Relaxed surfaces of TiAl3 (I4/mmm)

Miller indices refer to the conventional cell with roughly a = 3.8 Å, c = 8.6 Å. A slab's termination, or an adsorbate's site, needn't be the most stable one. Unless it was free, the lattice is the bulk crystal's, which may come from another functional.

A (112) slab (12 Al and 4 Ti atoms), relaxed in RPBE:
16
Lattice="5.1319 0 0 0 5.4784 0 0 0 21.6491" pbc="T T F"
Al 1.598 0 7.216
Al 4.041 1.417 7.339
Al 4.041 4.061 7.339
Ti 1.428 2.739 7.459
Ti 0.018 0 9.576
Al 2.558 1.371 9.654
Al 5.087 2.739 9.723
Al 2.558 4.107 9.654
Al 3.715 0 11.926
Al 1.112 1.368 11.995
Al 1.112 4.111 11.995
Ti 3.652 2.739 12.073
Ti 2.242 0 14.19
Al 4.76 1.322 14.311
Al 4.76 4.156 14.311
Al 2.072 2.739 14.434

A (112) slab with H added as an adsorbate (12 Al, 1 H and 4 Ti atoms), relaxed in RPBE with the first 8 atoms held:
17
Lattice="5.1319 0 0 0 5.4784 0 0 0 21.6491" pbc="T T F"
Al 1.598 0 5.966
Al 4.041 1.417 6.089
Al 4.041 4.061 6.089
Ti 1.428 2.739 6.209
Ti 0.018 0 8.326
Al 2.558 1.371 8.404
Al 2.558 4.107 8.404
Al 5.087 2.739 8.473
Al 1.13 1.371 10.726
Al 1.109 4.114 10.73
Al 3.7 5.464 10.682
Ti 3.659 2.719 10.807
Ti 2.252 0.013 12.986
Al 4.759 1.281 13.022
Al 4.745 4.104 13.04
Al 2.042 2.724 13.147
H 3.029 1.34 14.082

A (112) slab with OH added as an adsorbate (12 Al, 1 H, 1 O and 4 Ti atoms), relaxed in RPBE with the first 8 atoms held:
18
Lattice="5.1319 0 0 0 5.4784 0 0 0 21.6491" pbc="T T F"
Al 1.598 0 5.966
Al 4.041 1.417 6.089
Al 4.041 4.061 6.089
Ti 1.428 2.739 6.209
Ti 0.018 0 8.326
Al 2.558 1.371 8.404
Al 2.558 4.107 8.404
Al 5.087 2.739 8.473
Al 1.145 1.405 10.707
Al 3.671 5.477 10.676
Ti 3.642 2.738 10.819
Al 1.086 4.133 10.752
Al 4.817 1.342 12.871
Ti 2.244 0.082 13.045
Al 4.788 4.145 13.079
Al 2.127 2.829 13.252
O 2.459 1.479 14.606
H 1.785 1.44 15.308

A (112) slab with OH added as an adsorbate (12 Al, 1 H, 1 O and 4 Ti atoms), relaxed in RPBE with the first 8 atoms held:
18
Lattice="5.1319 0 0 0 5.4784 0 0 0 21.6491" pbc="T T F"
Al 1.598 0 5.966
Al 4.041 1.417 6.089
Al 4.041 4.061 6.089
Ti 1.428 2.739 6.209
Ti 0.018 0 8.326
Al 2.558 1.371 8.404
Al 2.558 4.107 8.404
Al 5.087 2.739 8.473
Al 3.712 0.004 10.695
Al 1.131 1.378 10.723
Al 1.112 4.112 10.719
Ti 3.657 2.729 10.82
Ti 2.242 0.015 12.96
Al 4.801 4.151 13.013
Al 4.809 1.356 13.061
Al 2.089 2.783 13.208
O 3.151 1.471 14.345
H 3.167 1.313 15.305

A (112) slab with OH added as an adsorbate (12 Al, 1 H, 1 O and 4 Ti atoms), relaxed in RPBE with the first 8 atoms held:
18
Lattice="5.1319 0 0 0 5.4784 0 0 0 21.6491" pbc="T T F"
Al 1.598 0 5.966
Al 4.041 1.417 6.089
Al 4.041 4.061 6.089
Ti 1.428 2.739 6.209
Ti 0.018 0 8.326
Al 2.558 1.371 8.404
Al 2.558 4.107 8.404
Al 5.087 2.739 8.473
Al 3.636 0 10.69
Al 1.079 1.361 10.712
Al 1.079 4.117 10.712
Ti 3.643 2.739 10.816
Al 4.744 1.329 12.993
Al 1.941 2.739 13.016
Al 4.744 4.149 12.993
Ti 2.203 0 13.255
O 2.28 0 15.103
H 1.579 0 15.771

A (112) slab with H added as an adsorbate (12 Al, 1 H and 4 Ti atoms), relaxed in r2SCAN with the first 8 atoms held:
17
Lattice="5.0633 0 0 0 5.4078 0 0 0 21.5582" pbc="T T F"
Al 1.58 0 5.984
Al 3.987 1.4 6.093
Al 3.987 4.008 6.093
Ti 1.41 2.704 6.204
Ti 0.019 0 8.3
Al 2.525 1.354 8.375
Al 5.02 2.704 8.443
Al 2.525 4.054 8.375
Al 3.644 5.397 10.622
Al 1.108 1.355 10.667
Ti 3.605 2.689 10.737
Al 1.09 4.064 10.673
Ti 2.217 0.011 12.901
Al 4.683 1.268 12.923
Al 4.675 4.057 12.943
Al 2.003 2.688 13.043
H 2.986 1.329 13.97

A (112) slab with H added as an adsorbate (12 Al, 1 H and 4 Ti atoms), relaxed in r2SCAN with the first 8 atoms held:
17
Lattice="5.0633 0 0 0 5.4078 0 0 0 21.5582" pbc="T T F"
Al 1.58 0 5.984
Al 3.987 1.4 6.093
Al 3.987 4.008 6.093
Ti 1.41 2.704 6.204
Ti 0.019 0 8.3
Al 2.525 1.354 8.375
Al 5.02 2.704 8.443
Al 2.525 4.054 8.375
Al 3.635 5.389 10.604
Al 1.086 1.371 10.677
Ti 3.607 2.685 10.747
Al 1.084 4.074 10.675
Ti 2.182 0.054 12.875
Al 4.644 1.277 12.918
Al 4.691 4.103 12.975
Al 2.16 2.799 13.073
H 1.35 1.428 13.883

A (112) slab with N added as an adsorbate (12 Al, 1 N and 4 Ti atoms), relaxed in r2SCAN with the first 8 atoms held:
17
Lattice="5.0633 0 0 0 5.4078 0 0 0 21.5582" pbc="T T F"
Al 1.58 0 5.984
Al 3.987 1.4 6.093
Al 3.987 4.008 6.093
Ti 1.41 2.704 6.204
Ti 0.019 0 8.3
Al 2.525 1.354 8.375
Al 5.02 2.704 8.443
Al 2.525 4.054 8.375
Al 1.069 1.328 10.607
Al 3.654 5.383 10.609
Al 1.084 4.03 10.728
Ti 3.608 2.666 10.782
Ti 2.211 0.21 12.921
Al 4.721 1.381 12.986
Al 4.603 4.172 12.959
Al 2.117 2.957 13.218
N 1.278 1.456 13.902

A (112) slab with N added as an adsorbate (12 Al, 1 N and 4 Ti atoms), relaxed in r2SCAN with the first 8 atoms held:
17
Lattice="5.0633 0 0 0 5.4078 0 0 0 21.5582" pbc="T T F"
Al 1.58 0 5.984
Al 3.987 1.4 6.093
Al 3.987 4.008 6.093
Ti 1.41 2.704 6.204
Ti 0.019 0 8.3
Al 2.525 1.354 8.375
Al 5.02 2.704 8.443
Al 2.525 4.054 8.375
Al 1.092 4.054 10.617
Al 3.657 0.001 10.653
Al 1.07 1.385 10.722
Ti 3.584 2.704 10.724
Al 4.761 3.986 12.888
Ti 2.193 5.406 12.957
Al 4.648 1.266 13.067
Al 2.103 2.684 13.309
N 3.024 1.22 14.027

A (100) slab (21 Al and 7 Ti atoms), relaxed in r2SCAN:
28
Lattice="3.8239 0 0 0 8.5617 0 0 0 26.1718" pbc="T T F"
Ti 0 0 7.339
Al 1.912 2.118 7.306
Al 1.912 6.444 7.306
Al 0 4.281 7.386
Al 1.912 0 9.233
Al 0 2.142 9.225
Al 0 6.419 9.225
Ti 1.912 4.281 9.281
Ti 0 0 11.177
Al 1.912 2.137 11.168
Al 0 4.281 11.167
Al 1.912 6.425 11.168
Al 1.912 0 13.086
Al 0 2.138 13.086
Ti 1.912 4.281 13.086
Al 0 6.423 13.086
Ti 0 0 14.995
Al 1.912 2.137 15.004
Al 0 4.281 15.005
Al 1.912 6.425 15.004
Al 1.912 0 16.939
Al 0 2.142 16.946
Ti 1.912 4.281 16.891
Al 0 6.419 16.946
Ti 0 0 18.833
Al 0 4.281 18.786
Al 1.912 2.118 18.866
Al 1.912 6.444 18.866

A (213) slab (42 Al and 14 Ti atoms), relaxed in r2SCAN:
56
Lattice="8.5505 0 0 -1.7101 9.9811 0 0 0 24.9684" pbc="T T F"
Al 6.847 5.987 7.571
Al -0.025 4.008 7.757
Al -0.852 8.985 7.862
Ti 1.592 1.762 8.134
Ti 0.792 6.749 8.149
Al 2.487 4.433 8.421
Al 1.665 9.402 8.412
Al 4.293 2.013 8.693
Al 3.44 7.082 8.693
Al 5.148 4.842 9.203
Al 4.322 9.877 9.156
Ti 6.857 2.654 9.566
Ti 6.004 7.623 9.587
Al -0.022 0.379 9.924
Al -0.834 5.337 10.006
Al 0.84 3.074 10.313
Al -0.005 8.073 10.325
Al 2.562 0.791 10.613
Al 1.722 5.788 10.627
Ti 3.435 3.497 10.935
Ti 2.584 8.501 10.969
Al 5.127 1.238 11.372
Al 4.277 6.238 11.36
Al 5.971 3.95 11.785
Al 5.112 8.97 11.768
Al 7.685 1.688 12.145
Al 6.824 6.679 12.141
Ti 0.004 4.386 12.488
Ti -0.859 9.395 12.48
Al 1.721 2.112 12.823
Al 0.871 7.101 12.827
Al 2.583 4.811 13.2
Al 1.725 9.83 13.183
Al 4.278 2.561 13.596
Al 3.419 7.542 13.608
Ti 5.97 0.302 14.033
Ti 5.112 5.28 14
Al 5.973 7.992 14.341
Al 6.844 3.008 14.355
Al -0.85 5.707 14.644
Al 0.015 0.726 14.655
Al 0.877 3.421 15.045
Al -0.021 8.444 14.963
Ti 2.549 1.146 15.403
Ti 1.691 6.157 15.381
Al 3.374 3.904 15.813
Al 2.547 8.938 15.766
Al 5.112 1.787 16.275
Al 4.255 6.699 16.275
Al 5.208 9.348 16.547
Al 6.03 4.379 16.557
Ti 7.814 2.037 16.835
Ti 6.904 7.031 16.819
Al -0.003 4.795 17.106
Al -0.83 9.773 17.211
Al 0.848 7.794 17.397

A (213) slab (21 Al and 7 Ti atoms), relaxed in r2SCAN with the first 10 atoms held:
28
Lattice="5.0633 0 0 1.444 8.4277 0 0 0 24.6017" pbc="T T F"
Al 4.707 2.664 10.651
Ti 2.175 3.965 11.017
Al 4.707 5.266 11.384
Al 2.175 6.567 11.751
Al 4.707 7.869 12.117
Ti 0.731 0.742 12.484
Al 3.263 2.043 12.851
Al 0.731 3.345 13.218
Al 3.263 4.646 13.584
Ti 5.795 5.947 13.951
Al 5.406 7.77 7.538
Al 1.146 0.666 7.766
Ti 3.617 1.917 8.14
Al 1.112 3.201 8.441
Al 3.75 4.557 8.74
Al 1.154 5.884 9.192
Ti 3.634 7.205 9.56
Al 4.737 0.079 9.975
Al 2.173 1.359 10.32
Al 3.269 7.251 14.333
Al 4.359 0.137 14.658
Al 1.832 1.436 15.054
Ti 4.35 2.704 15.409
Al 1.776 4.001 15.786
Al 4.211 5.328 16.256
Al 1.765 6.691 16.517
Ti 4.372 8.029 16.829
Al 0.344 0.819 17.147

A (301) slab (54 Al and 18 Ti atoms), relaxed in r2SCAN:
72
Lattice="7.6478 0 0 -1.912 12.9841 0 0 0 26.0467" pbc="T T F"
Al 0.001 4.714 7.345
Al 1.929 6.445 7.665
Al 5.721 6.442 7.668
Ti 0 8.498 8.008
Ti 3.825 8.515 8.012
Al 1.907 10.578 8.271
Al 5.741 10.582 8.266
Al 3.823 12.675 8.644
Al 0.002 12.698 8.654
Al 3.827 1.827 8.881
Al -0.003 1.851 8.907
Ti 1.888 3.934 9.189
Ti 5.76 3.934 9.188
Al 3.823 6.051 9.502
Al 0.002 6.127 9.594
Al 1.912 8.214 9.872
Al 5.736 8.213 9.871
Al 0.001 10.326 10.169
Al 3.825 10.323 10.172
Ti 1.914 12.425 10.537
Ti 5.734 12.422 10.528
Al 5.735 1.549 10.783
Al 1.912 1.551 10.783
Al -0.001 3.664 11.119
Al 3.825 3.666 11.073
Al 1.924 5.781 11.431
Al 5.724 5.782 11.43
Ti 0 7.901 11.771
Ti 3.825 7.902 11.753
Al 1.912 10.028 12.081
Al 5.735 10.028 12.082
Al 0.001 12.14 12.394
Al 3.823 12.142 12.395
Al -0.001 1.283 12.708
Al 3.825 1.283 12.714
Ti 1.93 3.388 13.023
Ti 5.718 3.391 13.024
Al 0.001 5.496 13.339
Al 3.823 5.496 13.333
Al 1.913 7.622 13.652
Al 5.735 7.624 13.652
Al 0.001 9.735 13.964
Al 3.824 9.735 13.965
Ti 1.911 11.861 14.294
Ti 5.736 11.862 14.275
Al 1.924 0.997 14.616
Al 5.724 0.998 14.615
Al 0.001 3.115 14.928
Al 3.823 3.113 14.973
Al 1.912 5.23 15.264
Al 5.736 5.228 15.263
Ti 0.001 7.341 15.518
Ti 3.822 7.338 15.51
Al 1.911 9.44 15.875
Al 5.735 9.438 15.877
Al -0.001 11.55 16.176
Al 3.824 11.549 16.175
Al -0.002 0.652 16.453
Al 3.824 0.728 16.544
Ti 1.888 2.845 16.859
Ti 5.76 2.846 16.858
Al 0.003 4.928 17.14
Al 3.821 4.952 17.166
Al 1.913 7.088 17.403
Al 5.734 7.065 17.392
Al -0.005 9.181 17.78
Al 3.828 9.185 17.776
Ti 1.911 11.248 18.034
Ti 5.736 11.265 18.039
Al 1.927 0.337 18.378
Al 5.719 0.334 18.382
Al -0.001 2.065 18.701

A (113) slab (66 Al and 22 Ti atoms), relaxed in r2SCAN:
88
Lattice="5.4078 0 0 0 23.5884 0 0 0 25.4956" pbc="T T F"
Ti 2.704 3.204 7.491
Al 0 3.523 7.511
Al 1.327 17.736 7.797
Al 4.081 17.736 7.797
Al 1.405 5.743 7.928
Al 4.003 5.743 7.928
Al 2.704 20.127 8.16
Al 0 8.238 8.321
Ti 0 19.977 8.349
Ti 2.704 8.085 8.489
Al 1.307 22.425 8.8
Al 4.101 22.425 8.8
Al 1.392 10.563 8.889
Al 4.016 10.563 8.889
Al 2.704 1.193 9.174
Al 0 13.113 9.209
Ti 0 1.328 9.262
Ti 2.704 12.957 9.405
Al 1.369 15.486 9.662
Al 4.038 15.486 9.662
Al 1.377 3.775 9.873
Al 4.031 3.775 9.873
Al 0 17.997 10.201
Ti 2.704 17.99 10.176
Al 2.704 6.232 10.402
Ti 0 6.26 10.372
Al 1.346 20.514 10.731
Al 4.061 20.514 10.731
Al 1.35 8.711 10.866
Al 4.058 8.711 10.866
Ti 2.704 22.997 11.232
Ti 0 11.193 11.269
Al 0 23.007 11.258
Al 2.704 11.143 11.356
Al 1.349 13.649 11.736
Al 4.059 13.649 11.736
Al 1.361 1.874 11.766
Al 4.047 1.874 11.766
Ti 0 16.136 12.14
Al 2.704 16.107 12.153
Al 0 4.36 12.322
Ti 2.704 4.364 12.302
Al 1.348 18.612 12.66
Al 4.06 18.612 12.66
Al 1.356 6.861 12.835
Al 4.052 6.861 12.835
Ti 0 21.108 13.194
Al 2.704 21.112 13.174
Al 0 9.365 13.342
Ti 2.704 9.337 13.355
Al 1.343 0.01 13.729
Al 4.065 0.01 13.729
Al 1.355 11.823 13.759
Al 4.053 11.823 13.759
Al 0 14.329 14.14
Al 2.704 2.466 14.237
Ti 2.704 14.28 14.227
Ti 0 2.476 14.264
Al 1.354 16.761 14.629
Al 4.054 16.761 14.629
Al 1.358 4.959 14.765
Al 4.05 4.959 14.765
Al 0 19.241 15.094
Ti 2.704 19.212 15.124
Ti 0 7.482 15.32
Al 2.704 7.475 15.295
Al 1.327 21.697 15.622
Al 4.081 21.697 15.622
Al 1.335 9.986 15.834
Al 4.073 9.986 15.834
Ti 0 12.515 16.091
Ti 2.704 0.556 16.234
Al 0 0.691 16.322
Al 2.704 12.36 16.286
Al 1.312 14.909 16.607
Al 4.096 14.909 16.607
Al 1.397 3.047 16.696
Al 4.011 3.047 16.696
Ti 0 17.387 17.007
Ti 2.704 5.496 17.147
Al 2.704 17.235 17.174
Al 0 5.346 17.336
Al 1.299 19.729 17.568
Al 4.109 19.729 17.568
Al 1.377 7.736 17.699
Al 4.031 7.736 17.699
Al 2.704 21.949 17.984
Ti 0 22.268 18.005

A (113) slab (33 Al and 11 Ti atoms), relaxed in r2SCAN with the first 16 atoms held:
44
Lattice="5.4078 0 0 2.7039 11.7942 0 0 0 25.0049" pbc="T T F"
Al 4.056 8.699 10.785
Al 6.76 8.699 10.785
Al 2.704 11.182 11.276
Ti 5.408 11.182 11.276
Al 1.352 1.872 11.766
Al 4.056 1.872 11.766
Ti 2.704 4.355 12.257
Al 5.408 4.355 12.257
Al 4.056 6.839 12.748
Al 6.76 6.839 12.748
Ti 2.704 9.323 13.239
Al 5.408 9.323 13.239
Al 1.352 0.012 13.729
Al 4.056 0.012 13.729
Al 2.704 2.496 14.22
Ti 5.408 2.496 14.22
Ti 2.702 3.143 7.465
Al 5.406 3.473 7.475
Al 1.404 5.708 7.86
Al 4 5.707 7.86
Al 5.407 8.211 8.23
Ti 2.703 8.067 8.422
Al 4.011 10.556 8.822
Al 6.804 10.556 8.821
Al 2.703 1.142 9.174
Ti 5.407 1.278 9.259
Al 1.375 3.739 9.831
Al 4.03 3.739 9.831
Al 2.703 6.206 10.326
Ti 5.407 6.237 10.296
Al 1.357 4.963 14.711
Al 4.052 4.963 14.711
Al 2.705 7.468 15.206
Ti 5.409 7.465 15.241
Al 4.072 9.95 15.753
Al 6.745 9.95 15.754
Ti 2.705 0.656 16.103
Al 5.409 0.532 16.281
Al 1.389 3.033 16.652
Al 4.02 3.033 16.652
Ti 2.705 5.499 17.087
Al 5.409 5.341 17.259
Al 4.031 7.74 17.624
Al 6.787 7.74 17.623

A (114) slab (21 Al and 7 Ti atoms), relaxed in r2SCAN with the first 12 atoms held:
28
Lattice="5.4078 0 0 2.7039 6.8971 0 0 0 25.6086" pbc="T T F"
Al 2.704 5.314 10.706
Ti 5.408 5.314 10.706
Al 1.352 0.805 11.546
Al 4.056 0.805 11.546
Ti 2.704 3.194 12.385
Al 5.408 3.194 12.385
Al 4.056 5.582 13.224
Al 6.76 5.582 13.224
Al 2.704 1.074 14.063
Ti 5.408 1.074 14.063
Al 4.056 3.462 14.902
Al 6.76 3.462 14.902
Ti 2.704 2.662 7.471
Al 5.408 2.952 7.498
Al 3.997 5.102 8.196
Al 6.819 5.102 8.196
Al 2.704 0.467 8.897
Ti 5.408 0.572 8.988
Al 1.376 2.924 9.897
Al 4.032 2.924 9.897
Al 2.704 5.853 15.735
Ti 5.408 5.859 15.769
Al 1.365 1.312 16.599
Al 4.043 1.312 16.599
Ti 2.704 3.675 17.344
Al 5.408 3.519 17.524
Al 4.038 5.798 18.17
Al 6.778 5.798 18.17

A (314) slab (30 Al and 10 Ti atoms), relaxed in r2SCAN:
40
Lattice="5.0633 0 0 -2.1754 11.7424 0 0 0 25.2283" pbc="T T F"
Al 1.125 0.299 7.441
Ti 3.606 1.476 7.905
Al 0.322 7.441 8.042
Al 1.131 2.752 8.349
Al 2.581 8.696 8.439
Al 3.762 4.049 8.796
Ti -0.001 9.963 8.94
Al 1.147 5.346 9.442
Al 2.516 11.174 9.442
Al 2.163 0.687 9.994
Ti 3.623 6.585 9.989
Al -0.354 1.937 10.482
Al 1.108 7.832 10.561
Ti 2.183 3.217 10.975
Al -1.442 9.066 11.046
Al -0.364 4.442 11.532
Al 1.091 10.325 11.568
Al 2.166 5.675 12.106
Ti -1.44 11.56 12.088
Al 3.275 1.081 12.609
Al -0.369 6.921 12.619
Al 0.74 2.327 13.122
Ti 2.172 8.185 13.14
Al 3.271 3.56 13.696
Al -0.36 9.419 13.66
Al 2.174 10.679 14.182
Ti 0.724 4.785 14.254
Al 1.799 0.17 14.667
Al 3.261 6.065 14.747
Ti 4.347 1.417 15.239
Al 0.744 7.315 15.234
Al 1.76 2.656 15.786
Al 3.278 8.57 15.787
Ti 0.732 9.782 16.288
Al 4.208 3.953 16.432
Al -1.85 11.049 16.789
Al 1.776 5.25 16.879
Al 2.585 0.561 17.187
Ti -0.699 6.525 17.323
Al 1.782 7.703 17.788

A (114) slab (42 Al and 14 Ti atoms), relaxed in r2SCAN:
56
Lattice="5.4078 0 0 0 13.7942 0 0 0 26.4477" pbc="T T F"
Ti 2.704 2.719 7.476
Al 0 3.053 7.529
Al 1.406 5.179 8.232
Al 4.002 5.179 8.232
Al 1.304 12.177 8.239
Al 4.104 12.177 8.239
Al 0 7.557 8.92
Al 2.704 0.57 8.959
Ti 0 0.664 8.995
Ti 2.704 7.403 9.117
Al 1.361 9.823 9.798
Al 4.047 9.823 9.798
Al 1.375 2.965 9.917
Al 4.033 2.965 9.917
Ti 0 5.335 10.724
Al 0 12.227 10.681
Ti 2.704 12.201 10.652
Al 2.704 5.312 10.757
Al 1.348 7.701 11.532
Al 4.06 7.701 11.532
Al 1.356 0.815 11.558
Al 4.052 0.815 11.558
Al 2.704 10.082 12.334
Al 0 3.197 12.417
Ti 2.704 3.194 12.402
Ti 0 10.09 12.356
Al 1.352 5.582 13.224
Al 4.055 5.582 13.224
Al 1.34 12.48 13.224
Al 4.068 12.48 13.224
Al 0 7.967 14.031
Ti 2.704 7.971 14.045
Ti 0 1.074 14.092
Al 2.704 1.083 14.114
Al 1.348 3.463 14.916
Al 4.06 3.463 14.916
Al 1.356 10.35 14.89
Al 4.052 10.35 14.89
Ti 0 5.83 15.724
Al 2.704 5.853 15.691
Al 0 12.732 15.767
Ti 2.704 12.758 15.796
Al 1.375 8.2 16.53
Al 4.033 8.2 16.53
Al 1.361 1.342 16.649
Al 4.047 1.342 16.649
Ti 2.704 3.762 17.331
Al 0 3.608 17.527
Ti 0 10.501 17.453
Al 2.704 10.595 17.489
Al 1.406 5.986 18.216
Al 4.002 5.986 18.216
Al 1.304 12.782 18.209
Al 4.104 12.782 18.209
Al 0 8.112 18.919
Ti 2.704 8.446 18.972
